Relaxed surfaces of BaCa2As2O8 (R-3)

Miller indices refer to the conventional cell with roughly a = 5.6 Å, c = 20.3 Å. A slab's termination, or an adsorbate's site, needn't be the most stable one. Unless it was free, the lattice is the bulk crystal's, which may come from another functional.

A (0001) slab (4 As, 2 Ba, 4 Ca and 16 O atoms), relaxed in r2SCAN:
26
Lattice="5.5292 0 0 -2.7646 4.7885 0 0 0 27.7149" pbc="T T F"
Ca 0 0 8.208
O 3.283 0.101 8.385
O 1.211 1.895 8.385
O 3.8 2.792 8.385
As 2.765 1.596 8.977
O 0 0 10.445
Ba 0 3.192 10.47
O 2.765 1.596 10.672
As 0 0 12.126
O -0.438 1.55 12.661
O 1.641 3.634 12.661
O -1.203 4.392 12.661
Ca 2.765 1.596 13.153
Ca 0 3.192 14.562
O 3.968 0.396 15.054
O 1.124 1.154 15.054
O 3.202 3.238 15.054
As 0 0 15.589
O 0 3.192 17.042
Ba 2.765 1.596 17.244
O 0 0 17.27
As 0 3.192 18.738
O -1.035 1.996 19.33
O 1.554 2.894 19.33
O -0.518 4.687 19.33
Ca 0 0 19.507

A (01-15) slab (8 As, 4 Ba, 8 Ca and 32 O atoms), relaxed in r2SCAN with the first 20 atoms held:
52
Lattice="5.5292 0 0 2.7646 10.381 0 0 0 27.6861" pbc="T T F"
O 5.078 6.784 11.935
As 5.529 0.801 12.143
Ba 2.765 3.018 12.312
Ca 2.765 7.16 12.299
Ca 5.529 9.258 12.325
As 5.529 5.235 12.481
O 3.216 9.634 12.689
O 1.559 5.309 13.162
O 5.529 1.877 13.435
O 4.421 4.708 13.662
O 6.637 8.029 14.025
O 2.765 0.479 14.251
O 3.97 7.428 14.524
O 2.313 3.102 14.997
As 5.529 7.501 15.205
Ca 5.529 3.478 15.361
Ca 2.765 5.577 15.388
Ba 2.765 9.718 15.374
As 2.765 1.554 15.543
O 5.981 5.953 15.751
O 2.528 7.811 8.148
O 4.265 4.645 8.238
O 1.398 4.348 8.301
O 5.002 0.169 8.8
As 2.862 4.395 9.107
Ba 5.688 6.663 9.057
Ca 5.501 2.853 9.301
As 2.711 8.983 9.309
Ca 2.855 0.522 9.527
O 3.126 2.748 9.61
O 4.345 9.025 9.851
O 2.728 5.406 10.459
O 7.204 8.495 10.607
O 1.071 1.335 10.946
O 5.513 4.132 11.213
O 3.942 0.726 11.535
O 4.352 1.629 16.151
O 5.545 8.604 16.473
O 1.694 1.02 16.741
O 3.855 4.242 17.079
O 2.801 7.331 17.227
O 1.184 3.711 17.835
O 7.932 9.989 18.076
Ca 5.439 1.834 18.16
As 2.819 3.753 18.377
Ca 5.557 9.884 18.385
Ba 5.37 6.073 18.629
As 2.667 8.341 18.579
O 3.292 2.187 18.886
O 6.794 8.091 19.448
O 4.131 8.388 19.385
O 3.001 4.926 19.538

A (01-18) slab (10 As, 5 Ba, 10 Ca and 40 O atoms), relaxed in r2SCAN with the first 27 atoms held:
65
Lattice="5.5292 0 0 0 14.3919 0 0 0 27.9917" pbc="T T F"
Ba 2.765 1.646 11.787
O 5.078 5.405 12.22
O 3.872 10.426 12.318
As 0 3.776 12.424
O 0 0.291 12.642
Ca 2.765 5.695 12.655
O 1.206 9.733 12.678
O 1.559 3.703 13.105
Ca 0 7.74 13.128
O 2.765 13.144 13.141
As 2.765 9.659 13.359
O 4.421 3.009 13.465
O 3.216 8.03 13.563
Ba 0 11.789 13.996
O 2.313 1.157 14.428
O 1.108 6.178 14.527
As 2.765 13.92 14.633
Ca 0 1.447 14.864
O 3.97 5.484 14.887
O 2.765 10.435 14.85
Ca 2.765 3.492 15.337
O 4.324 13.846 15.313
O 0 8.896 15.35
As 0 5.411 15.568
O 1.657 13.153 15.674
O 0.451 3.782 15.772
Ba 2.765 7.541 16.205
O 1.439 3.862 8.213
O 4.278 4.218 8.175
O 2.405 7.453 8.656
Ca 0.002 2.21 8.854
As 2.909 3.755 9.022
O 3.217 2.102 9.292
Ba 0.218 5.928 9.373
O 0.944 0.278 10.026
O 2.262 9.904 9.997
As 2.685 8.224 10.088
O 2.732 4.617 10.49
O 3.887 13.83 10.53
O 4.325 8.118 10.588
Ca 0.075 9.977 10.696
O 0.025 2.974 10.965
Ca 2.687 12.065 11.076
As 5.456 13.925 11.115
O 1.663 7.477 11.262
O 0.41 12.249 11.258
O 3.866 1.71 16.73
O 5.12 11.33 16.733
As 0.073 9.654 16.877
Ca 2.843 11.513 16.916
O 5.504 6.213 17.027
Ca 5.454 13.602 17.296
O 1.204 1.069 17.403
O 2.797 4.57 17.502
O 1.642 9.749 17.462
As 2.845 0.963 17.903
O 4.585 8.909 17.966
O 3.267 13.674 17.995
Ba 5.311 3.259 18.619
O 2.312 7.085 18.7
As 2.621 5.433 18.97
Ca 5.527 6.977 19.137
O 3.124 1.735 19.336
O 1.251 4.969 19.817
O 4.09 5.325 19.779

A (2-1-13) slab (10 As, 5 Ba, 10 Ca and 40 O atoms), relaxed in r2SCAN with the first 23 atoms held:
65
Lattice="7.3664 0 0 2.0751 9.3494 0 0 0 28.6514" pbc="T T F"
As 7.355 1.638 12.369
O 5.343 7.377 12.399
O 4.511 3.458 12.489
Ca 7.756 8.089 12.788
O 7.344 3.217 13.004
O 4.172 0.767 13.095
Ca 5.836 5.245 13.312
O 7.005 0.526 13.61
As 4.162 2.346 13.731
O 8.249 5.956 13.701
O 3.579 5.746 14.274
Ba 4.15 8.889 14.326
O 2.647 2.683 14.377
As 2.064 6.082 14.921
O 5.343 2.472 14.951
O 6.586 7.902 15.041
Ca 7.756 3.184 15.34
O 6.248 5.211 15.647
O 2.053 7.661 15.556
Ca 5.836 0.34 15.864
O 1.714 4.971 16.163
O 0.883 1.051 16.253
As 6.237 6.791 16.283
O 3.932 4.01 7.842
O 2.084 1.696 7.9
As 3.458 2.487 8.407
Ca 3.906 6.167 8.388
O 6.179 6.442 8.435
O 4.861 1.506 8.554
O 1.61 6.717 8.867
Ba 7.288 0.289 9.011
As 7.409 6.646 9.548
O 4.224 8.26 9.933
O 3.284 2.798 10.101
Ca 5.434 3.69 10.287
O 7.336 8.137 10.418
O 4.146 5.654 10.645
Ca 3.701 0.592 10.709
O 7.225 5.345 10.672
O 6.257 1.597 11.066
As 4.058 7.239 11.275
O 1.5 1.27 11.746
Ba 2.075 4.383 11.808
O 2.607 7.501 12.053
O 3.619 0.928 16.599
Ba 4.151 4.045 16.843
O 4.726 7.158 16.906
As 2.167 1.189 17.376
O 7.334 6.832 17.586
Ca 2.525 7.836 17.942
O 2.079 2.775 18.007
O 6.366 3.083 17.979
O 6.256 0.291 18.234
Ca 8.158 4.738 18.365
O 2.941 5.631 18.55
O 2.001 0.168 18.718
As 6.183 1.782 19.103
Ba 6.304 8.139 19.641
O 4.615 1.712 19.784
O 8.731 6.923 20.097
O 7.413 1.987 20.217
As 2.767 5.941 20.244
Ca 2.319 2.261 20.263
O 2.293 4.418 20.809
O 4.141 6.732 20.751
